Relaxed surfaces of AgAlSSe (I212121)

Miller indices refer to the conventional cell with roughly a = 5.8 Å, b = 5.8 Å, c = 10.7 Å. A slab's termination, or an adsorbate's site, needn't be the most stable one. Unless it was free, the lattice is the bulk crystal's, which may come from another functional.

A (101) slab (6 Ag, 6 Al, 6 S and 6 Se atoms), relaxed in r2SCAN+rVV10 with the first 8 atoms held:
24
Lattice="5.7339 0 0 -2.867 6.0666 0 0 0 28.9359" pbc="T T F"
S 2.867 1.428 12.382
Al 1.433 5.794 12.783
Se 0.166 3.882 13.413
Al 1.433 1.97 14.043
S 0 0.269 14.444
Ag -1.433 4.482 15.455
Se 2.701 2.426 16.004
Ag 4.3 0.37 16.554
S 2.944 4.222 7.305
Se 3.016 0.52 7.925
Al 3.971 2.612 8.316
Al 1.454 4.811 8.831
S 0.129 3.001 9.402
Ag 1.75 1.102 10.129
Se 2.688 5.383 10.812
Ag -1.473 3.325 11.35
S -0.012 4.606 17.584
Al 1.419 2.903 17.951
Se 0.186 0.957 18.588
Al -1.366 5.15 19.348
S 2.97 3.335 19.557
Ag 3.924 1.049 20.244
Ag 1.313 4.33 20.927
Se -0.651 5.666 21.533

A (012) slab (12 Ag, 12 Al, 12 S and 12 Se atoms), relaxed in r2SCAN+rVV10:
48
Lattice="5.9447 0 0 0 15.6008 0 0 0 24.414" pbc="T T F"
Se 4.399 9.708 6.727
S 4.798 6.051 7.224
S 4.1 13.915 7.233
Se 4.522 2.295 7.457
Ag 5.415 11.879 7.778
Al 5.474 8.08 7.867
Al 5.614 4.21 8.135
Ag 5.722 15.494 8.112
Se 1.771 4.237 9.11
Ag 3.105 6.641 9.077
Ag 3.453 10.042 9.12
Al 3.071 13.954 9.147
Al 3.054 2.17 9.32
S 1.197 8.275 9.327
S 1.848 0.297 9.361
Se 1.576 12.04 9.376
Ag 5.914 0.509 11.104
Ag 0.095 4.217 11.108
Se 4.451 13.921 11.148
S 4.225 2.448 11.241
Al 0.074 12.132 11.225
Se 4.555 6.453 11.311
Al 0.053 8.363 11.276
S 4.738 10.231 11.325
S 1.766 4.521 13.089
Al 3.025 6.39 13.138
Se 1.583 8.299 13.103
Al 3.047 2.621 13.189
S 1.253 12.305 13.173
Se 1.479 0.831 13.266
Ag 3.068 10.535 13.306
Ag 2.942 14.243 13.31
Se 4.549 2.712 15.038
S 4.169 6.477 15.087
Al 0.082 12.582 15.094
S 4.821 14.455 15.053
Al 0.099 0.798 15.267
Ag 0.48 4.71 15.294
Ag 0.133 8.111 15.337
Se 4.743 10.515 15.304
Al 2.642 10.542 16.279
Ag 2.75 14.859 16.302
Al 2.501 6.672 16.547
Ag 2.442 2.873 16.636
Se 1.549 12.457 16.957
S 1.127 0.837 17.181
S 1.826 8.701 17.19
Se 1.427 5.044 17.686

A (110) slab (6 Ag, 6 Al, 6 S and 6 Se atoms), relaxed in r2SCAN+rVV10 with the first 8 atoms held:
24
Lattice="6.7099 0 0 -1.6265 6.5098 0 0 0 25.0476" pbc="T T F"
S 3.925 0.73 11.327
Ag 6.214 1.839 11.538
Al 2.176 4.992 11.538
S 0.025 4.329 11.749
Se 3.363 4.306 13.482
Ag 3.221 1.651 13.601
Al -1.077 5.007 13.601
Se 0.679 0.87 13.721
S -0.3 3.889 6.96
S 4.043 1.041 7.591
Ag 1.642 5.121 7.837
Al 6.012 2.026 7.952
Ag -0.888 4.536 9.325
Se 0.72 0.789 9.368
Al 2.963 1.62 9.47
Se 3.191 3.991 9.64
S -0.062 4.072 15.391
Al -0.327 1.832 15.678
S 4.249 1.043 15.85
Ag 2.435 4.859 15.962
Al 2.88 2.245 17.15
Ag 5.285 5.204 17.148
Se 0.815 1.224 17.667
Se 3.269 4.16 18.326

A (011) slab (6 Ag, 6 Al, 6 S and 6 Se atoms), relaxed in r2SCAN+rVV10 with the first 10 atoms held:
24
Lattice="5.9447 0 0 2.9724 6.0156 0 0 0 28.8425" pbc="T T F"
Ag 2.972 5.36 11.561
Se 4.459 1.445 12.241
Al 5.945 3.243 12.708
S 4.762 5.057 13.355
Al 2.972 0.856 14.002
Se 1.486 2.654 14.47
Ag 2.972 4.755 15.15
S 4.155 0.408 15.876
Ag 5.945 2.077 16.602
Se 4.459 4.178 17.282
Se 7.479 4.665 7.216
S 4.69 2.38 8.173
Al 5.562 0.36 8.309
Al 5.96 4.084 8.91
Se 4.559 5.996 9.493
Ag 3.052 2.17 10.086
S 7.111 3.699 10.838
Al 5.962 5.955 17.754
S 1.817 1.772 18.391
Al 3.056 3.534 19.143
Se 7.573 5.471 19.468
Ag 5.727 1.839 19.8
Ag 5.701 4.504 20.749
S 3.917 3.009 21.102

A (101) slab (8 Ag, 8 Al, 8 S and 8 Se atoms), relaxed in r2SCAN+rVV10 with the first 11 atoms held:
32
Lattice="5.7339 0 0 -2.867 6.0666 0 0 0 34.1182" pbc="T T F"
Al 1.433 1.97 14.043
S 0 0.269 14.444
Ag -1.433 4.482 15.455
Se 2.701 2.426 16.004
Ag 4.3 0.37 16.554
S 0 4.582 17.565
Al 1.433 2.881 17.965
Se 0.166 0.969 18.595
Al -1.433 5.124 19.226
S 2.867 3.423 19.626
Ag 4.3 1.569 20.637
S 2.951 4.218 7.304
Se 3.02 0.516 7.925
Al 3.978 2.607 8.314
Al 1.461 4.807 8.828
S 0.138 2.994 9.395
Ag 1.761 1.101 10.134
Se 2.694 5.381 10.81
Ag -1.472 3.319 11.334
S 2.88 1.426 12.387
Al 1.443 5.785 12.784
Se 0.153 3.878 13.403
Se -0.162 5.577 21.179
Ag 1.446 3.527 21.74
S -0.005 1.695 22.761
Al -1.439 6.059 23.127
Se 3.062 4.115 23.77
Al 4.376 2.239 24.526
S 2.976 0.425 24.735
Ag 1.063 4.206 25.425
Ag 1.319 1.42 26.105
Se -0.645 2.755 26.712
